Relaxed surfaces of InAg5Mg4 (R-3m)

Miller indices refer to the conventional cell with roughly a = 4.7 Å, c = 28.8 Å. A slab's termination, or an adsorbate's site, needn't be the most stable one. Unless it was free, the lattice is the bulk crystal's, which may come from another functional.

A (1 0 -1 10) slab (20 Ag, 4 In and 16 Mg atoms), relaxed in r2SCAN:
40
Lattice="4.6888 0 0 0 16.6065 0 0 0 21.5515" pbc="T T F"
Mg 2.344 0.044 7.054
In 2.344 10.038 7.082
Mg 2.344 13.284 7.136
Mg 2.344 3.411 7.166
Mg 2.344 6.803 7.252
Ag 0 11.627 7.344
Ag 0 1.646 7.354
Ag 0 5.156 7.372
Ag 0 8.413 7.381
Ag 0 15.034 7.355
Ag 2.344 1.706 9.432
Ag 2.344 15.019 9.421
Mg 0 3.387 9.524
Ag 2.344 5.061 9.528
Mg 0 0.04 9.646
Ag 2.344 11.612 9.641
Mg 0 6.75 9.65
Ag 2.344 8.444 9.676
Mg 0 10.046 9.729
In 0 13.319 9.681
Mg 2.344 3.367 11.823
In 2.344 0.093 11.871
Ag 0 1.8 11.91
Ag 0 4.968 11.876
Mg 2.344 6.663 11.901
Mg 2.344 13.372 11.905
Ag 0 8.351 12.024
Mg 2.344 10.025 12.028
Ag 0 11.707 12.12
Ag 0 14.999 12.131
Ag 2.344 1.785 14.207
Ag 2.344 4.999 14.17
Ag 2.344 8.256 14.179
Ag 2.344 11.766 14.198
Ag 2.344 14.985 14.196
Mg 0 6.609 14.3
Mg 0 0.129 14.416
Mg 0 10.001 14.386
In 0 3.375 14.47
Mg 0 13.368 14.498

A (1 0 -1 10) slab with H added as an adsorbate (40 Ag, 1 H, 8 In and 32 Mg atoms), relaxed in r2SCAN with the first 40 atoms held:
81
Lattice="9.3777 0 0 0 16.6065 0 0 0 21.5515" pbc="T T F"
Mg 2.344 0.044 5.804
Mg 7.033 0.044 5.804
In 2.344 10.038 5.832
In 7.033 10.038 5.832
Mg 2.344 3.411 5.916
Mg 7.033 3.411 5.916
Mg 2.344 13.284 5.886
Mg 7.033 13.284 5.886
Mg 2.344 6.803 6.002
Mg 7.033 6.803 6.002
Ag 0 1.646 6.104
Ag 4.689 1.646 6.104
Ag 0 5.156 6.122
Ag 4.689 5.156 6.122
Ag 0 8.413 6.131
Ag 4.689 8.413 6.131
Ag 0 11.627 6.094
Ag 4.689 11.627 6.094
Ag 0 15.034 6.105
Ag 4.689 15.034 6.105
Ag 2.344 1.706 8.182
Ag 7.033 1.706 8.182
Ag 2.344 15.019 8.171
Ag 7.033 15.019 8.171
Mg 0 3.387 8.274
Mg 4.689 3.387 8.274
Ag 2.344 5.061 8.278
Ag 7.033 5.061 8.278
Mg 0 0.04 8.396
Mg 4.689 0.04 8.396
Mg 0 6.75 8.4
Mg 4.689 6.75 8.4
Ag 2.344 8.444 8.426
Ag 7.033 8.444 8.426
Ag 2.344 11.612 8.391
Ag 7.033 11.612 8.391
In 0 13.319 8.431
In 4.689 13.319 8.431
Mg 0 10.046 8.479
Mg 4.689 10.046 8.479
In 2.348 0.076 10.571
In 7.033 0.083 10.577
Mg 2.345 3.372 10.599
Mg 7.036 3.354 10.614
Ag 4.703 4.973 10.61
Ag 9.367 4.975 10.607
Ag 0.02 1.759 10.744
Ag 4.673 1.764 10.741
Mg 2.346 6.652 10.669
Mg 7.035 6.677 10.661
Mg 2.345 13.384 10.658
Mg 7.036 13.383 10.711
Ag 0.014 8.357 10.784
Ag 4.68 8.356 10.784
Mg 2.347 10.03 10.798
Mg 7.035 10.007 10.76
Ag 4.696 11.698 10.87
Ag 9.375 11.694 10.867
Ag 0.016 15.036 10.954
Ag 4.676 15.031 10.957
Ag 7.036 5.058 12.949
Ag 2.348 8.231 12.943
Ag 7.037 8.277 12.947
Ag 7.042 1.696 12.985
Ag 2.349 1.879 13.021
Ag 2.349 4.994 12.971
Ag 7.036 11.646 12.959
Ag 2.349 11.811 12.964
Ag 2.349 14.905 13.018
Ag 7.041 15.127 12.98
Mg 0.007 6.617 13.076
Mg 4.689 6.617 13.076
Mg 0.067 0.13 13.232
Mg 4.639 0.132 13.224
In 4.743 3.416 13.193
In 9.333 3.421 13.188
Mg 0.038 9.991 13.154
Mg 4.658 9.991 13.154
Mg 4.766 13.353 13.259
Mg 9.31 13.35 13.253
H 2.301 0.12 13.804

A (1 0 -1 10) slab with H added as an adsorbate (40 Ag, 1 H, 8 In and 32 Mg atoms), relaxed in r2SCAN with the first 40 atoms held:
81
Lattice="9.3777 0 0 0 16.6065 0 0 0 21.5515" pbc="T T F"
Mg 2.344 0.044 5.804
Mg 7.033 0.044 5.804
In 2.344 10.038 5.832
In 7.033 10.038 5.832
Mg 2.344 3.411 5.916
Mg 7.033 3.411 5.916
Mg 2.344 13.284 5.886
Mg 7.033 13.284 5.886
Mg 2.344 6.803 6.002
Mg 7.033 6.803 6.002
Ag 0 1.646 6.104
Ag 4.689 1.646 6.104
Ag 0 5.156 6.122
Ag 4.689 5.156 6.122
Ag 0 8.413 6.131
Ag 4.689 8.413 6.131
Ag 0 11.627 6.094
Ag 4.689 11.627 6.094
Ag 0 15.034 6.105
Ag 4.689 15.034 6.105
Ag 2.344 1.706 8.182
Ag 7.033 1.706 8.182
Ag 2.344 15.019 8.171
Ag 7.033 15.019 8.171
Mg 0 3.387 8.274
Mg 4.689 3.387 8.274
Ag 2.344 5.061 8.278
Ag 7.033 5.061 8.278
Mg 0 0.04 8.396
Mg 4.689 0.04 8.396
Mg 0 6.75 8.4
Mg 4.689 6.75 8.4
Ag 2.344 8.444 8.426
Ag 7.033 8.444 8.426
Ag 2.344 11.612 8.391
Ag 7.033 11.612 8.391
In 0 13.319 8.431
In 4.689 13.319 8.431
Mg 0 10.046 8.479
Mg 4.689 10.046 8.479
In 2.336 0.083 10.599
Mg 2.352 3.369 10.599
Mg 7.032 3.372 10.573
Ag 0.002 4.961 10.636
Ag 4.694 4.97 10.621
Mg 2.343 6.657 10.648
Mg 7.014 13.374 10.639
In 7.045 0.071 10.656
Ag 4.697 1.776 10.685
Ag 9.377 1.793 10.688
Mg 7.039 6.666 10.67
Mg 2.332 13.354 10.707
Ag 4.686 8.346 10.785
Ag 0.003 8.379 10.828
Mg 2.333 10.025 10.794
Mg 7.023 10.017 10.79
Ag 9.341 11.706 10.814
Ag 4.648 11.7 10.919
Ag 4.684 15.01 10.882
Ag 0.002 14.969 10.953
Ag 7.039 4.991 12.942
Ag 2.344 8.214 12.928
Ag 6.967 11.782 12.914
Ag 2.345 1.745 12.959
Ag 7.037 1.835 12.953
Ag 2.346 5.033 12.95
Ag 7.046 8.255 12.956
Ag 2.374 11.706 13.041
Ag 7.047 14.922 12.968
Ag 2.337 15.08 12.953
Mg 4.706 6.605 13.081
Mg 9.371 6.605 13.097
Mg 4.726 0.124 13.174
Mg 9.344 0.128 13.201
In 0.026 3.39 13.227
In 4.671 3.393 13.201
Mg 4.698 9.959 13.16
Mg 9.36 10.044 13.174
Mg 0.023 13.313 13.292
Mg 4.65 13.409 13.274
H 0.848 11.638 14.13

A (1 0 -1 10) slab with H added as an adsorbate (40 Ag, 1 H, 8 In and 32 Mg atoms), relaxed in r2SCAN with the first 40 atoms held:
81
Lattice="9.3777 0 0 0 16.6065 0 0 0 21.5515" pbc="T T F"
Mg 2.344 0.044 5.804
Mg 7.033 0.044 5.804
In 2.344 10.038 5.832
In 7.033 10.038 5.832
Mg 2.344 3.411 5.916
Mg 7.033 3.411 5.916
Mg 2.344 13.284 5.886
Mg 7.033 13.284 5.886
Mg 2.344 6.803 6.002
Mg 7.033 6.803 6.002
Ag 0 1.646 6.104
Ag 4.689 1.646 6.104
Ag 0 5.156 6.122
Ag 4.689 5.156 6.122
Ag 0 8.413 6.131
Ag 4.689 8.413 6.131
Ag 0 11.627 6.094
Ag 4.689 11.627 6.094
Ag 0 15.034 6.105
Ag 4.689 15.034 6.105
Ag 2.344 1.706 8.182
Ag 7.033 1.706 8.182
Ag 2.344 15.019 8.171
Ag 7.033 15.019 8.171
Mg 0 3.387 8.274
Mg 4.689 3.387 8.274
Ag 2.344 5.061 8.278
Ag 7.033 5.061 8.278
Mg 0 0.04 8.396
Mg 4.689 0.04 8.396
Mg 0 6.75 8.4
Mg 4.689 6.75 8.4
Ag 2.344 8.444 8.426
Ag 7.033 8.444 8.426
Ag 2.344 11.612 8.391
Ag 7.033 11.612 8.391
In 0 13.319 8.431
In 4.689 13.319 8.431
Mg 0 10.046 8.479
Mg 4.689 10.046 8.479
In 7.033 0.091 10.613
Mg 2.344 3.391 10.588
Mg 7.033 3.37 10.581
Ag 4.699 4.97 10.615
Ag 9.368 4.97 10.615
Mg 2.344 13.369 10.646
In 2.344 0.07 10.662
Ag 0.009 1.794 10.678
Ag 4.68 1.794 10.678
Mg 2.344 6.664 10.663
Mg 7.033 6.677 10.676
Mg 7.033 13.359 10.693
Ag 0.015 8.373 10.808
Ag 4.674 8.373 10.808
Mg 2.344 10.018 10.756
Mg 7.033 10.007 10.771
Ag 0.011 11.683 10.906
Ag 4.677 11.683 10.906
Ag 4.696 14.999 10.878
Ag 9.37 14.999 10.878
Ag 7.033 4.993 12.943
Ag 2.344 1.829 12.96
Ag 7.033 1.776 12.953
Ag 2.344 5.031 12.973
Ag 2.344 8.179 12.974
Ag 7.033 8.291 12.972
Ag 7.033 11.68 12.98
Ag 2.344 11.842 12.991
Ag 2.344 14.92 12.979
Ag 7.033 15.056 12.954
Mg 4.717 6.603 13.072
Mg 9.35 6.603 13.072
Mg 0.026 0.125 13.157
Mg 4.663 0.125 13.157
In 4.693 3.4 13.206
In 9.373 3.4 13.206
Mg 0.016 9.984 13.167
Mg 4.673 9.984 13.167
Mg 4.749 13.385 13.261
Mg 9.318 13.385 13.261
H 2.344 9.997 13.667

A (1 0 -1 10) slab with CO added as an adsorbate (40 Ag, 1 C, 8 In, 32 Mg and 1 O atoms), relaxed in r2SCAN with the first 40 atoms held:
82
Lattice="9.3777 0 0 0 16.6065 0 0 0 21.5515" pbc="T T F"
Mg 2.344 0.044 5.804
Mg 7.033 0.044 5.804
In 2.344 10.038 5.832
In 7.033 10.038 5.832
Mg 2.344 3.411 5.916
Mg 7.033 3.411 5.916
Mg 2.344 13.284 5.886
Mg 7.033 13.284 5.886
Mg 2.344 6.803 6.002
Mg 7.033 6.803 6.002
Ag 0 1.646 6.104
Ag 4.689 1.646 6.104
Ag 0 5.156 6.122
Ag 4.689 5.156 6.122
Ag 0 8.413 6.131
Ag 4.689 8.413 6.131
Ag 0 11.627 6.094
Ag 4.689 11.627 6.094
Ag 0 15.034 6.105
Ag 4.689 15.034 6.105
Ag 2.344 1.706 8.182
Ag 7.033 1.706 8.182
Ag 2.344 15.019 8.171
Ag 7.033 15.019 8.171
Mg 0 3.387 8.274
Mg 4.689 3.387 8.274
Ag 2.344 5.061 8.278
Ag 7.033 5.061 8.278
Mg 0 0.04 8.396
Mg 4.689 0.04 8.396
Mg 0 6.75 8.4
Mg 4.689 6.75 8.4
Ag 2.344 8.444 8.426
Ag 7.033 8.444 8.426
Ag 2.344 11.612 8.391
Ag 7.033 11.612 8.391
In 0 13.319 8.431
In 4.689 13.319 8.431
Mg 0 10.046 8.479
Mg 4.689 10.046 8.479
In 2.347 0.091 10.63
In 7.031 0.091 10.63
Mg 2.345 3.368 10.584
Mg 7.033 3.368 10.584
Ag 0 4.958 10.613
Ag 4.689 4.962 10.624
Mg 2.342 6.648 10.647
Mg 7.035 6.648 10.647
Mg 2.342 13.4 10.636
Mg 7.036 13.4 10.636
Ag 0 1.791 10.681
Ag 4.689 1.792 10.683
Ag 4.689 8.333 10.777
Ag 0 8.351 10.811
Mg 2.346 10.016 10.798
Mg 7.032 10.016 10.798
Ag 0 11.709 10.917
Ag 4.689 11.724 10.879
Ag 0 15.027 10.884
Ag 4.689 15.014 10.899
Ag 2.346 5 12.945
Ag 7.032 5 12.945
Ag 2.359 8.2 12.926
Ag 7.019 8.2 12.926
Ag 2.36 11.815 12.924
Ag 7.018 11.815 12.924
Ag 2.343 1.793 12.963
Ag 7.034 1.793 12.963
Ag 2.349 15.005 12.96
Ag 7.029 15.005 12.96
Mg 0 6.578 13.057
Mg 4.689 6.587 13.081
Mg 0 9.989 13.129
Mg 4.689 9.992 13.12
Mg 0 0.129 13.186
Mg 4.689 0.132 13.191
In 0 3.388 13.212
In 4.689 3.385 13.215
Mg 0 13.42 13.255
Mg 4.689 13.405 13.28
C 0 9.967 15.336
O 0 9.945 16.47

A (1 0 -1 10) slab with CO added as an adsorbate (40 Ag, 1 C, 8 In, 32 Mg and 1 O atoms), relaxed in r2SCAN with the first 40 atoms held:
82
Lattice="9.3777 0 0 0 16.6065 0 0 0 21.5515" pbc="T T F"
Mg 2.344 0.044 5.804
Mg 7.033 0.044 5.804
In 2.344 10.038 5.832
In 7.033 10.038 5.832
Mg 2.344 3.411 5.916
Mg 7.033 3.411 5.916
Mg 2.344 13.284 5.886
Mg 7.033 13.284 5.886
Mg 2.344 6.803 6.002
Mg 7.033 6.803 6.002
Ag 0 1.646 6.104
Ag 4.689 1.646 6.104
Ag 0 5.156 6.122
Ag 4.689 5.156 6.122
Ag 0 8.413 6.131
Ag 4.689 8.413 6.131
Ag 0 11.627 6.094
Ag 4.689 11.627 6.094
Ag 0 15.034 6.105
Ag 4.689 15.034 6.105
Ag 2.344 1.706 8.182
Ag 7.033 1.706 8.182
Ag 2.344 15.019 8.171
Ag 7.033 15.019 8.171
Mg 0 3.387 8.274
Mg 4.689 3.387 8.274
Ag 2.344 5.061 8.278
Ag 7.033 5.061 8.278
Mg 0 0.04 8.396
Mg 4.689 0.04 8.396
Mg 0 6.75 8.4
Mg 4.689 6.75 8.4
Ag 2.344 8.444 8.426
Ag 7.033 8.444 8.426
Ag 2.344 11.612 8.391
Ag 7.033 11.612 8.391
In 0 13.319 8.431
In 4.689 13.319 8.431
Mg 0 10.046 8.479
Mg 4.689 10.046 8.479
In 2.344 0.08 10.633
In 7.033 0.08 10.619
Mg 2.344 3.368 10.577
Mg 7.033 3.363 10.585
Ag 4.69 4.955 10.595
Ag 9.376 4.955 10.595
Mg 2.344 13.404 10.628
Ag 0.001 1.783 10.679
Ag 4.688 1.783 10.679
Mg 2.344 6.68 10.694
Mg 7.033 6.657 10.657
Mg 7.033 13.395 10.657
Ag 0.014 8.355 10.823
Ag 4.675 8.355 10.823
Mg 2.344 10.002 10.825
Mg 7.033 10.023 10.784
Ag 0.007 11.73 10.873
Ag 4.682 11.73 10.873
Ag 4.69 15.014 10.898
Ag 9.376 15.014 10.898
Ag 2.344 4.974 12.937
Ag 7.033 4.979 12.948
Ag 7.033 8.244 12.94
Ag 2.344 11.846 12.929
Ag 2.344 1.793 12.963
Ag 7.033 1.771 12.954
Mg 4.722 6.557 13.03
Mg 9.345 6.557 13.03
Ag 7.033 11.792 12.957
Ag 2.344 14.988 12.969
Ag 7.033 15.017 12.963
Ag 2.344 8.204 13.055
Mg 4.735 10.038 13.111
Mg 9.332 10.038 13.111
Mg 0.005 0.122 13.191
Mg 4.684 0.122 13.191
In 4.694 3.38 13.204
In 9.372 3.38 13.204
Mg 4.703 13.401 13.279
Mg 9.363 13.401 13.279
C 2.344 8.396 15.157
O 2.344 8.403 16.297

A (11-20) slab (20 Ag, 4 In and 16 Mg atoms), relaxed in r2SCAN:
40
Lattice="8.1213 0 0 2.7071 9.6211 0 0 0 21.4332" pbc="T T F"
In 0 0 6.945
Mg 5.414 1.909 7.12
Mg 2.725 3.896 7.131
Mg 8.103 5.725 7.131
Mg 5.415 7.713 7.12
Ag 2.648 1.037 7.254
Ag 8.153 2.855 7.343
Ag 2.676 6.766 7.343
Ag 8.18 8.584 7.254
Ag 5.414 4.811 7.351
In 4.061 0 9.53
Ag 6.816 0.966 9.471
Ag 4.065 2.921 9.485
Ag 1.354 4.811 9.496
Ag 6.763 6.7 9.485
Ag 4.012 8.655 9.471
Mg 1.371 1.935 9.624
Mg 6.777 3.852 9.586
Mg 4.051 5.769 9.586
Mg 9.457 7.686 9.624
Mg 5.432 1.935 11.809
Mg 2.717 3.852 11.847
Mg 8.112 5.769 11.847
Mg 5.396 7.686 11.809
In 0 0 11.903
Ag 8.126 2.921 11.948
Ag 5.414 4.811 11.937
Ag 2.702 6.7 11.948
Ag 2.756 0.966 11.962
Ag 8.073 8.655 11.962
Ag 4.092 2.855 14.09
Ag 1.354 4.811 14.082
Ag 6.736 6.766 14.09
Ag 6.709 1.037 14.179
Ag 4.12 8.584 14.179
Mg 1.353 1.909 14.313
Mg 6.786 3.896 14.302
Mg 4.042 5.725 14.302
Mg 9.475 7.713 14.313
In 4.061 0 14.489

A (11-20) slab with H added as an adsorbate (20 Ag, 1 H, 4 In and 16 Mg atoms), relaxed in r2SCAN with the first 20 atoms held:
41
Lattice="8.1213 0 0 2.7071 9.6211 0 0 0 21.4332" pbc="T T F"
In 0 0 5.695
Mg 5.414 1.909 5.87
Mg 2.725 3.896 5.881
Mg 8.103 5.725 5.881
Mg 5.415 7.713 5.87
Ag 2.648 1.037 6.004
Ag 8.18 8.584 6.004
Ag 8.153 2.855 6.093
Ag 5.414 4.811 6.101
Ag 2.676 6.766 6.093
Ag 6.816 0.966 8.221
Ag 4.065 2.921 8.235
Ag 1.354 4.811 8.246
Ag 6.763 6.7 8.235
Ag 4.012 8.655 8.221
In 4.061 0 8.28
Mg 6.777 3.852 8.336
Mg 4.051 5.769 8.336
Mg 1.371 1.935 8.374
Mg 9.457 7.686 8.374
Mg 5.399 7.668 10.544
Mg 5.449 1.918 10.597
Ag 8.14 2.964 10.626
Mg 2.722 3.852 10.576
Mg 8.118 5.78 10.598
In 8.088 0.039 10.709
Ag 2.749 0.951 10.74
Ag 5.427 4.781 10.71
Ag 2.723 6.715 10.698
Ag 8.046 8.653 10.727
Ag 4.044 2.863 12.844
Ag 1.412 4.846 12.78
Ag 6.732 6.761 12.853
Ag 4.164 8.542 12.905
Ag 6.645 1.025 13.071
Mg 1.313 1.949 13.057
Mg 6.828 3.885 13.069
Mg 4.071 5.709 13.075
Mg 9.474 7.709 13.059
In 4.048 -0.001 13.318
H 7.674 2.249 14.015

A (11-20) slab with H added as an adsorbate (20 Ag, 1 H, 4 In and 16 Mg atoms), relaxed in r2SCAN with the first 20 atoms held:
41
Lattice="8.1213 0 0 2.7071 9.6211 0 0 0 21.4332" pbc="T T F"
In 0 0 5.695
Mg 5.414 1.909 5.87
Mg 2.725 3.896 5.881
Mg 8.103 5.725 5.881
Mg 5.415 7.713 5.87
Ag 2.648 1.037 6.004
Ag 8.18 8.584 6.004
Ag 8.153 2.855 6.093
Ag 5.414 4.811 6.101
Ag 2.676 6.766 6.093
Ag 6.816 0.966 8.221
Ag 4.065 2.921 8.235
Ag 1.354 4.811 8.246
Ag 6.763 6.7 8.235
Ag 4.012 8.655 8.221
In 4.061 0 8.28
Mg 6.777 3.852 8.336
Mg 4.051 5.769 8.336
Mg 1.371 1.935 8.374
Mg 9.457 7.686 8.374
In 8.118 0.007 10.597
Mg 5.451 1.908 10.59
Mg 2.726 3.859 10.606
Mg 8.102 5.763 10.597
Mg 5.371 7.692 10.598
Ag 2.746 0.962 10.726
Ag 8.13 2.911 10.722
Ag 5.426 4.797 10.671
Ag 2.679 6.723 10.741
Ag 8.08 8.643 10.757
Ag 9.452 4.827 12.84
Ag 4.132 2.81 12.869
Ag 6.709 6.747 12.872
Ag 6.719 1.003 13.021
Mg 1.389 1.956 13.043
Mg 4.048 5.674 13.04
Ag 4.05 8.564 13.003
Mg 6.781 3.879 13.071
Mg 9.42 7.678 13.119
In 6.713 9.596 13.264
H 10.555 9.221 13.876

A (11-20) slab with H added as an adsorbate (20 Ag, 1 H, 4 In and 16 Mg atoms), relaxed in r2SCAN with the first 20 atoms held:
41
Lattice="8.1213 0 0 2.7071 9.6211 0 0 0 21.4332" pbc="T T F"
In 0 0 5.695
Mg 5.414 1.909 5.87
Mg 2.725 3.896 5.881
Mg 8.103 5.725 5.881
Mg 5.415 7.713 5.87
Ag 2.648 1.037 6.004
Ag 8.18 8.584 6.004
Ag 8.153 2.855 6.093
Ag 5.414 4.811 6.101
Ag 2.676 6.766 6.093
Ag 6.816 0.966 8.221
Ag 4.065 2.921 8.235
Ag 1.354 4.811 8.246
Ag 6.763 6.7 8.235
Ag 4.012 8.655 8.221
In 4.061 0 8.28
Mg 6.777 3.852 8.336
Mg 4.051 5.769 8.336
Mg 1.371 1.935 8.374
Mg 9.457 7.686 8.374
In 0 0 10.598
Mg 5.436 1.923 10.59
Mg 2.715 3.86 10.605
Mg 8.113 5.761 10.605
Mg 5.392 7.698 10.59
Ag 8.128 2.898 10.742
Ag 5.414 4.811 10.663
Ag 2.7 6.723 10.742
Ag 2.735 0.968 10.753
Ag 8.093 8.654 10.753
Ag 4.092 2.841 12.878
Ag 1.354 4.811 12.857
Ag 6.737 6.78 12.878
Ag 6.703 1.069 13.009
Ag 4.126 8.552 13.009
Mg 1.349 1.894 13.096
Mg 6.768 3.919 13.057
Mg 4.06 5.702 13.057
Mg 9.48 7.727 13.096
In 4.061 0 13.277
H 0 0 13.817

A (11-20) slab with H added as an adsorbate (20 Ag, 1 H, 4 In and 16 Mg atoms), relaxed in r2SCAN with the first 20 atoms held:
41
Lattice="8.1213 0 0 2.7071 9.6211 0 0 0 21.4332" pbc="T T F"
In 0 0 5.695
Mg 5.414 1.909 5.87
Mg 2.725 3.896 5.881
Mg 8.103 5.725 5.881
Mg 5.415 7.713 5.87
Ag 2.648 1.037 6.004
Ag 8.18 8.584 6.004
Ag 8.153 2.855 6.093
Ag 5.414 4.811 6.101
Ag 2.676 6.766 6.093
Ag 6.816 0.966 8.221
Ag 4.065 2.921 8.235
Ag 1.354 4.811 8.246
Ag 6.763 6.7 8.235
Ag 4.012 8.655 8.221
In 4.061 0 8.28
Mg 6.777 3.852 8.336
Mg 4.051 5.769 8.336
Mg 1.371 1.935 8.374
Mg 9.457 7.686 8.374
Mg 5.474 1.933 10.539
Mg 5.355 7.688 10.539
Mg 2.72 3.851 10.62
Mg 8.108 5.77 10.62
In 0 0 10.674
Ag 2.783 0.964 10.738
Ag 5.414 4.811 10.724
Ag 8.045 8.657 10.738
Ag 8.153 2.954 10.774
Ag 2.675 6.667 10.774
Ag 4.207 2.804 12.83
Ag 6.621 6.817 12.83
Ag 1.354 4.811 12.871
Ag 6.719 1.058 12.969
Ag 4.109 8.563 12.969
Mg 1.404 1.934 13.09
Mg 6.812 3.941 13.119
Mg 4.017 5.68 13.119
Mg 9.424 7.687 13.09
In 4.061 0 13.336
H 1.354 4.811 14.551

A (11-20) slab with CO added as an adsorbate (20 Ag, 1 C, 4 In, 16 Mg and 1 O atoms), relaxed in r2SCAN with the first 20 atoms held:
42
Lattice="8.1213 0 0 2.7071 9.6211 0 0 0 21.4332" pbc="T T F"
In 0 0 5.695
Mg 5.414 1.909 5.87
Mg 2.725 3.896 5.881
Mg 8.103 5.725 5.881
Mg 5.415 7.713 5.87
Ag 2.648 1.037 6.004
Ag 8.18 8.584 6.004
Ag 8.153 2.855 6.093
Ag 5.414 4.811 6.101
Ag 2.676 6.766 6.093
Ag 6.816 0.966 8.221
Ag 4.065 2.921 8.235
Ag 1.354 4.811 8.246
Ag 6.763 6.7 8.235
Ag 4.012 8.655 8.221
In 4.061 0 8.28
Mg 6.777 3.852 8.336
Mg 4.051 5.769 8.336
Mg 1.371 1.935 8.374
Mg 9.457 7.686 8.374
Mg 5.425 1.953 10.534
Mg 5.4 7.681 10.514
Mg 2.727 3.842 10.58
Mg 8.119 5.778 10.614
In 8.117 0.005 10.699
Ag 2.771 0.948 10.726
Ag 8.124 2.936 10.697
Ag 5.425 4.819 10.682
Ag 2.718 6.695 10.744
Ag 8.053 8.682 10.786
Ag 1.391 4.757 12.817
Ag 6.686 6.796 12.835
Ag 6.641 1.124 12.915
Ag 4.094 2.852 12.853
Ag 4.185 8.526 12.898
Mg 1.351 1.896 13.055
Mg 6.797 3.94 13.073
Mg 4.064 5.685 13.07
Mg 9.441 7.662 13.068
In 4.041 0.024 13.337
C 9.662 8.107 15.229
O 9.791 8.317 16.336

A (11-20) slab with CO added as an adsorbate (20 Ag, 1 C, 4 In, 16 Mg and 1 O atoms), relaxed in r2SCAN with the first 20 atoms held:
42
Lattice="8.1213 0 0 2.7071 9.6211 0 0 0 21.4332" pbc="T T F"
In 0 0 5.695
Mg 5.414 1.909 5.87
Mg 2.725 3.896 5.881
Mg 8.103 5.725 5.881
Mg 5.415 7.713 5.87
Ag 2.648 1.037 6.004
Ag 8.18 8.584 6.004
Ag 8.153 2.855 6.093
Ag 5.414 4.811 6.101
Ag 2.676 6.766 6.093
Ag 6.816 0.966 8.221
Ag 4.065 2.921 8.235
Ag 1.354 4.811 8.246
Ag 6.763 6.7 8.235
Ag 4.012 8.655 8.221
In 4.061 0 8.28
Mg 6.777 3.852 8.336
Mg 4.051 5.769 8.336
Mg 1.371 1.935 8.374
Mg 9.457 7.686 8.374
Mg 5.426 1.929 10.554
Mg 2.711 3.85 10.592
Mg 8.117 5.771 10.592
Mg 5.402 7.692 10.554
In 0 0 10.657
Ag 8.105 2.91 10.722
Ag 5.414 4.811 10.678
Ag 2.723 6.711 10.722
Ag 2.754 0.948 10.763
Ag 8.074 8.673 10.763
Ag 1.354 4.811 12.823
Ag 4.092 2.847 12.859
Ag 6.737 6.774 12.859
Ag 6.639 1.146 13.009
Mg 1.368 1.949 13.035
Mg 9.46 7.672 13.035
Ag 4.189 8.475 13.009
Mg 6.777 3.945 13.071
Mg 4.052 5.677 13.071
In 4.061 0 13.323
C 0 0 14.5
O 0 0 15.661
